Relaxed crystal structures

ZnMn4S8 (R-3m), relaxed in r2SCAN:
{"group": "R-3m", "cell": {"a": 6.883, "c": 17.761}, "sites": [["Zn", "3a", 0, 0, 0], ["Mn", "3b", 0, 0, 0.5], ["Mn", "9d", 0.5, 0, 0.5], ["S", "6c", 0, 0, 0.2395], ["S", "18h", 0.1592, 0.8408, 0.0912]]}
